Relaxed structures: P-4m2 InGaP2(100) [zincblende (110)] on P-3m1 HfS2(0001)

5 cells of InGaP2(100) on 10 of HfS2(0001), with [021] along [5-4-10]; the film is strained by +4.2% and −3.8% in the plane and −0.7% along its normal. The learned potential PET-MAD placed the film on the substrate, for up to three pairs of terminations. DFT then relaxed up to 6 Å on each side of the interface, with the rest of the substrate held and the rest of the film rigid, and the same atoms of each slab alone.

The strained slab of P-4m2 InGaP2(100) [zincblende (110)] alone (30 Ga, 30 In and 60 P atoms), relaxed in r2SCAN+rVV10:
120
Lattice="-1.8149 9.4306 0 -10.8895 -6.287 0 0 0 35.84" pbc="T T F"
P -5.021 -1.818 6.855
P -7.924 0.697 6.855
P -1.028 2.583 6.855
P -10.828 3.212 6.855
P -3.932 5.098 6.855
In -9.529 -3.886 7.439
In -5.536 0.515 7.439
In -8.441 3.03 7.439
In -1.544 4.916 7.439
In -4.448 7.431 7.439
Ga -5.798 -2.657 8.928
Ga -8.701 -0.142 8.928
Ga -1.805 1.744 8.928
Ga -11.605 2.373 8.928
Ga -4.709 4.259 8.928
P -8.17 -2.442 8.96
P -1.273 -0.556 8.96
P -11.074 0.073 8.96
P -4.177 1.959 8.96
P -7.081 4.474 8.96
In -9.267 -3.595 10.975
P -4.913 -1.691 10.954
P -7.817 0.823 10.954
In -5.274 0.806 10.975
P -0.92 2.709 10.954
P -10.721 3.338 10.954
In -8.178 3.321 10.975
P -3.824 5.224 10.954
In -1.282 5.207 10.975
In -4.186 7.722 10.975
Ga -5.804 -2.66 12.935
P -8.17 -2.434 12.937
P -1.274 -0.548 12.937
Ga -8.708 -0.145 12.935
P -11.074 0.081 12.937
Ga -1.811 1.741 12.935
P -4.178 1.967 12.937
Ga -11.612 2.37 12.935
Ga -4.715 4.256 12.935
P -7.081 4.482 12.937
In -9.255 -3.592 14.914
P -4.896 -1.681 14.914
P -7.8 0.834 14.914
In -5.262 0.809 14.914
P -0.903 2.72 14.914
P -10.703 3.349 14.914
In -8.166 3.324 14.914
P -3.807 5.235 14.914
In -1.269 5.21 14.914
In -4.173 7.725 14.914
Ga -5.804 -2.66 16.89
P -8.17 -2.434 16.892
P -1.274 -0.548 16.892
Ga -8.708 -0.145 16.89
P -11.074 0.081 16.892
Ga -1.811 1.741 16.89
P -4.178 1.967 16.892
Ga -11.612 2.37 16.89
Ga -4.715 4.256 16.89
P -7.081 4.482 16.892
In -9.255 -3.592 18.869
P -4.896 -1.681 18.869
P -7.8 0.834 18.869
In -5.262 0.809 18.869
P -0.903 2.72 18.869
P -10.703 3.349 18.869
In -8.166 3.324 18.869
P -3.807 5.235 18.869
In -1.269 5.21 18.869
In -4.173 7.725 18.869
Ga -5.804 -2.66 20.846
P -8.17 -2.434 20.848
P -1.274 -0.548 20.848
Ga -8.708 -0.145 20.846
P -11.074 0.081 20.848
Ga -1.811 1.741 20.846
P -4.178 1.967 20.848
Ga -11.612 2.37 20.846
Ga -4.715 4.256 20.846
P -7.081 4.482 20.848
In -9.255 -3.592 22.825
P -4.896 -1.681 22.824
P -7.8 0.834 22.824
In -5.262 0.809 22.825
P -0.903 2.72 22.824
P -10.703 3.349 22.824
In -8.166 3.324 22.825
P -3.807 5.235 22.824
In -1.269 5.21 22.825
In -4.173 7.725 22.825
Ga -5.819 -2.679 24.764
P -8.192 -2.462 24.835
P -1.295 -0.576 24.835
Ga -8.723 -0.164 24.764
P -11.096 0.052 24.835
Ga -1.826 1.722 24.764
P -4.199 1.938 24.835
Ga -11.627 2.351 24.764
Ga -4.73 4.237 24.764
P -7.103 4.453 24.835
P -4.889 -1.665 26.722
P -7.793 0.85 26.722
P -0.896 2.736 26.722
P -10.696 3.364 26.722
P -3.8 5.251 26.722
In -9.255 -3.586 26.902
In -5.262 0.815 26.902
In -8.166 3.33 26.902
In -1.269 5.216 26.902
In -4.173 7.731 26.902
Ga -6.059 -2.933 28.286
Ga -8.963 -0.419 28.286
Ga -2.066 1.468 28.286
Ga -11.867 2.096 28.286
Ga -4.97 3.982 28.286
P -8.232 -2.5 28.994
P -1.335 -0.614 28.994
P -11.135 0.015 28.994
P -4.239 1.901 28.994
P -7.143 4.415 28.994

The interface (30 Ga, 40 Hf, 30 In, 60 P and 80 S atoms), relaxed in r2SCAN+rVV10:
240
Lattice="-1.8149 9.4306 0 -10.8895 -6.287 0 0 0 60.48" pbc="T T F"
S -10.891 -2.104 7.366
S -7.261 -2.104 7.366
S -9.076 1.04 7.366
S -5.446 1.04 7.366
S -1.817 1.04 7.366
S -10.891 4.183 7.366
S -7.261 4.183 7.366
S -3.631 4.183 7.366
S -5.446 7.327 7.366
S -1.817 7.327 7.366
Hf -9.08 -3.157 8.801
Hf -10.895 -0.014 8.801
Hf -7.265 -0.014 8.801
Hf -3.635 -0.014 8.801
Hf -9.08 3.13 8.801
Hf -5.45 3.13 8.801
Hf -1.82 3.13 8.801
Hf -7.265 6.273 8.801
Hf -3.635 6.273 8.801
Hf -1.82 9.417 8.801
S -10.893 -4.199 10.236
S -9.078 -1.055 10.236
S -5.448 -1.055 10.236
S -10.893 2.088 10.236
S -7.263 2.088 10.236
S -3.633 2.088 10.236
S -9.078 5.232 10.236
S -5.448 5.232 10.236
S -1.818 5.232 10.236
S -3.633 8.375 10.236
S -9.075 -5.239 13.247
S -10.889 -2.096 13.247
S -7.26 -2.096 13.247
S -3.63 -2.096 13.247
S -9.075 1.048 13.247
S -5.445 1.048 13.247
S -1.815 1.048 13.247
S -7.26 4.191 13.247
S -3.63 4.191 13.247
S -1.815 7.335 13.247
Hf -9.075 -3.143 14.683
Hf -5.445 -3.144 14.683
Hf -10.889 0 14.683
Hf -7.26 0 14.683
Hf -3.63 0 14.683
Hf 0 0 14.683
Hf -9.075 3.143 14.683
Hf -5.445 3.144 14.683
Hf -1.815 3.143 14.683
Hf -3.63 6.287 14.683
S -10.889 -4.191 16.119
S -7.26 -4.191 16.119
S -9.075 -1.048 16.119
S -5.445 -1.048 16.119
S -1.815 -1.048 16.119
S -10.889 2.096 16.119
S -7.26 2.096 16.119
S -3.63 2.096 16.119
S -5.445 5.239 16.119
S -1.815 5.239 16.119
S -9.075 -5.239 19.132
S -10.889 -2.096 19.132
S -7.26 -2.096 19.132
S -3.63 -2.096 19.132
S -9.075 1.048 19.132
S -5.445 1.048 19.132
S -1.815 1.048 19.132
S -7.26 4.191 19.132
S -3.63 4.191 19.132
S -1.815 7.335 19.132
Hf -9.075 -3.143 20.568
Hf -5.445 -3.144 20.568
Hf -10.889 0 20.568
Hf -7.26 0 20.568
Hf -3.63 0 20.568
Hf 0 0 20.568
Hf -9.075 3.143 20.568
Hf -5.445 3.144 20.568
Hf -1.815 3.143 20.568
Hf -3.63 6.287 20.568
S -10.889 -4.191 22.004
S -7.26 -4.191 22.004
S -9.075 -1.048 22.004
S -5.445 -1.048 22.004
S -1.815 -1.048 22.004
S -10.889 2.096 22.004
S -7.26 2.096 22.004
S -3.63 2.096 22.004
S -5.445 5.239 22.004
S -1.815 5.239 22.004
S -9.048 -5.224 25.01
S -10.866 -2.073 24.988
S -7.26 -2.086 25.014
S -3.636 -2.09 24.982
S -9.061 1.066 25.016
S -5.449 1.056 25
S -1.821 1.053 24.969
S -7.269 4.199 25.013
S -3.642 4.194 24.971
S -1.803 7.359 24.973
Hf -10.888 -6.268 26.414
Hf -9.077 -3.13 26.446
Hf -5.435 -3.135 26.447
Hf -10.892 0.02 26.431
Hf -3.628 0.008 26.422
Hf -5.441 3.153 26.436
Hf -1.812 3.155 26.391
Hf -3.624 6.298 26.397
Hf -7.25 0.005 26.454
Hf -9.07 3.151 26.468
S -10.91 -4.177 27.84
S -1.821 5.252 27.819
S -7.257 -4.173 27.907
S -9.08 -1.035 27.902
S -5.424 -1.043 27.869
S -1.806 -1.039 27.852
S -10.905 2.108 27.885
S -7.24 2.102 27.885
S -3.613 2.106 27.871
S -5.424 5.251 27.869
P -9.795 -4.164 30.996
P -5.816 0.265 30.986
P -8.719 2.757 30.983
P -1.83 4.622 31.007
P -4.734 7.163 30.969
Ga -10.536 -2.084 31.689
Ga -3.644 -0.185 31.684
Ga -6.549 2.337 31.7
Ga -9.438 4.838 31.69
Ga -2.564 6.716 31.682
In -10.827 -5.238 33.079
In -6.836 -0.826 33.07
In -9.742 1.684 33.073
In -2.845 3.561 33.102
In -5.742 6.093 33.072
P -6.456 -3.308 33.248
P -9.367 -0.799 33.246
P -12.274 1.708 33.242
P -2.468 1.081 33.252
P -5.373 3.611 33.258
P -9.768 -4.113 35.143
P -5.779 0.291 35.142
P -8.684 2.804 35.142
P -4.687 7.205 35.144
Ga -10.298 -1.812 35.209
Ga -3.407 0.073 35.212
Ga -6.313 2.591 35.212
P -1.779 4.693 35.152
Ga -9.211 5.106 35.208
Ga -2.317 6.991 35.21
In -10.841 -5.244 37.155
P -6.482 -3.333 37.155
P -9.386 -0.819 37.155
In -6.848 -0.843 37.155
P -2.489 1.068 37.155
P -12.29 1.696 37.155
In -9.752 1.672 37.155
P -5.393 3.582 37.155
In -2.855 3.558 37.155
In -5.759 6.073 37.155
P -9.757 -4.086 39.133
Ga -10.294 -1.798 39.131
Ga -3.398 0.089 39.131
P -5.764 0.314 39.133
Ga -6.301 2.603 39.131
P -8.668 2.829 39.133
P -1.771 4.715 39.133
Ga -9.205 5.118 39.131
Ga -2.309 7.004 39.131
P -4.675 7.23 39.133
In -10.841 -5.244 41.11
P -6.482 -3.333 41.11
P -9.386 -0.819 41.11
In -6.848 -0.843 41.11
P -2.489 1.068 41.11
P -12.29 1.696 41.11
In -9.752 1.672 41.11
P -5.393 3.582 41.11
In -2.855 3.558 41.11
In -5.759 6.073 41.11
P -9.757 -4.086 43.088
Ga -10.294 -1.798 43.087
Ga -3.398 0.089 43.087
P -5.764 0.314 43.088
Ga -6.301 2.603 43.087
P -8.668 2.829 43.088
P -1.771 4.715 43.088
Ga -9.205 5.118 43.087
Ga -2.309 7.004 43.087
P -4.675 7.23 43.088
In -10.841 -5.244 45.066
P -6.482 -3.333 45.065
P -9.386 -0.819 45.065
In -6.848 -0.843 45.066
P -2.489 1.068 45.065
P -12.29 1.696 45.065
In -9.752 1.672 45.066
P -5.393 3.582 45.065
In -2.855 3.558 45.066
In -5.759 6.073 45.066
P -9.757 -4.086 47.044
Ga -10.294 -1.798 47.042
Ga -3.398 0.089 47.042
P -5.764 0.314 47.044
Ga -6.301 2.603 47.042
P -8.668 2.829 47.044
P -1.771 4.715 47.044
Ga -9.205 5.118 47.042
Ga -2.309 7.004 47.042
P -4.675 7.23 47.044
In -10.866 -5.246 48.99
P -6.513 -3.343 49.028
P -9.416 -0.828 49.028
In -6.873 -0.845 48.99
P -2.52 1.058 49.028
P -12.32 1.686 49.028
In -9.777 1.67 48.99
P -5.424 3.572 49.028
In -2.881 3.556 48.99
In -5.784 6.07 48.99
P -9.777 -4.097 51.011
Ga -10.31 -1.803 51.047
Ga -3.413 0.083 51.047
P -5.784 0.304 51.011
Ga -6.317 2.598 51.047
P -8.688 2.819 51.011
P -1.792 4.705 51.011
Ga -9.221 5.112 51.047
Ga -2.324 6.999 51.047
P -4.695 7.22 51.011
In -7.143 -1.136 52.529
In -0.246 0.751 52.529
In -10.047 1.379 52.529
In -3.15 3.265 52.529
In -6.054 5.78 52.529
P -6.623 -3.465 53.129
P -9.527 -0.95 53.129
P -2.63 0.936 53.129
P -5.534 3.451 53.129
P -1.541 7.852 53.129

The strained slab of P-4m2 InGaP2(100) [zincblende (110)] alone (30 Ga, 30 In and 60 P atoms), relaxed in r2SCAN+rVV10:
120
Lattice="-1.8149 9.4306 0 -10.8895 -6.287 0 0 0 35.84" pbc="T T F"
P -9.805 -4.155 6.839
P -5.814 0.247 6.839
P -8.717 2.761 6.839
P -1.819 4.648 6.84
P -4.724 7.163 6.839
Ga -10.544 -2.083 7.566
Ga -3.649 -0.195 7.566
Ga -6.552 2.319 7.565
Ga -9.455 4.834 7.566
Ga -2.559 6.72 7.566
In -10.827 -5.23 8.934
In -6.835 -0.829 8.934
In -9.739 1.686 8.934
In -2.842 3.571 8.934
In -5.746 6.087 8.934
P -6.461 -3.311 9.118
P -9.365 -0.796 9.118
P -2.468 1.089 9.118
P -12.269 1.718 9.118
P -5.372 3.605 9.118
P -9.771 -4.108 11.004
P -5.778 0.293 11.004
P -8.682 2.808 11.005
P -1.785 4.694 11.004
P -4.689 7.209 11.005
Ga -10.303 -1.808 11.076
Ga -3.406 0.079 11.076
Ga -6.31 2.594 11.076
Ga -9.214 5.108 11.076
Ga -2.317 6.994 11.076
In -10.842 -5.238 13.018
P -6.483 -3.327 13.017
P -9.387 -0.812 13.017
In -6.849 -0.837 13.018
P -2.49 1.074 13.017
P -12.29 1.702 13.017
In -9.753 1.678 13.018
P -5.394 3.588 13.017
In -2.856 3.564 13.018
In -5.76 6.079 13.018
P -9.757 -4.08 14.996
Ga -10.295 -1.792 14.994
Ga -3.398 0.095 14.994
P -5.765 0.321 14.996
Ga -6.302 2.609 14.994
P -8.668 2.835 14.996
P -1.772 4.721 14.996
Ga -9.206 5.124 14.994
Ga -2.309 7.01 14.994
P -4.676 7.236 14.996
In -10.842 -5.238 16.973
P -6.483 -3.327 16.973
P -9.387 -0.812 16.973
In -6.849 -0.837 16.973
P -2.49 1.074 16.973
P -12.29 1.702 16.973
In -9.753 1.678 16.973
P -5.394 3.588 16.973
In -2.856 3.564 16.973
In -5.76 6.079 16.973
Ga -10.295 -1.792 18.949
Ga -3.398 0.095 18.949
Ga -6.302 2.609 18.949
Ga -9.206 5.124 18.949
Ga -2.309 7.01 18.949
P -9.757 -4.08 18.951
P -5.765 0.321 18.951
P -8.668 2.835 18.951
P -1.772 4.721 18.951
P -4.676 7.236 18.951
In -10.842 -5.238 20.928
P -6.483 -3.327 20.928
P -9.387 -0.812 20.928
In -6.849 -0.837 20.928
P -2.49 1.074 20.928
P -12.29 1.702 20.928
In -9.753 1.678 20.928
P -5.394 3.588 20.928
In -2.856 3.564 20.928
In -5.76 6.079 20.928
P -9.757 -4.08 22.906
Ga -10.295 -1.792 22.904
Ga -3.398 0.095 22.904
P -5.765 0.321 22.906
Ga -6.302 2.609 22.904
P -8.668 2.835 22.906
P -1.772 4.721 22.906
Ga -9.206 5.124 22.904
Ga -2.309 7.01 22.904
P -4.676 7.236 22.906
In -10.867 -5.24 24.852
P -6.513 -3.337 24.891
P -9.417 -0.822 24.891
In -6.874 -0.839 24.852
P -2.521 1.064 24.891
P -12.321 1.692 24.891
In -9.778 1.676 24.852
P -5.425 3.579 24.891
In -2.881 3.562 24.852
In -5.785 6.077 24.852
P -9.778 -4.091 26.873
Ga -10.311 -1.797 26.909
Ga -3.414 0.089 26.909
P -5.785 0.31 26.873
Ga -6.318 2.604 26.909
P -8.689 2.825 26.873
P -1.792 4.711 26.873
Ga -9.222 5.119 26.909
Ga -2.325 7.005 26.909
P -4.696 7.226 26.873
In -7.144 -1.129 28.391
In -0.247 0.757 28.391
In -10.047 1.385 28.391
In -3.151 3.271 28.391
In -6.055 5.786 28.391
P -6.624 -3.459 28.992
P -9.528 -0.944 28.992
P -2.631 0.942 28.992
P -5.535 3.457 28.992
P -1.542 7.858 28.992
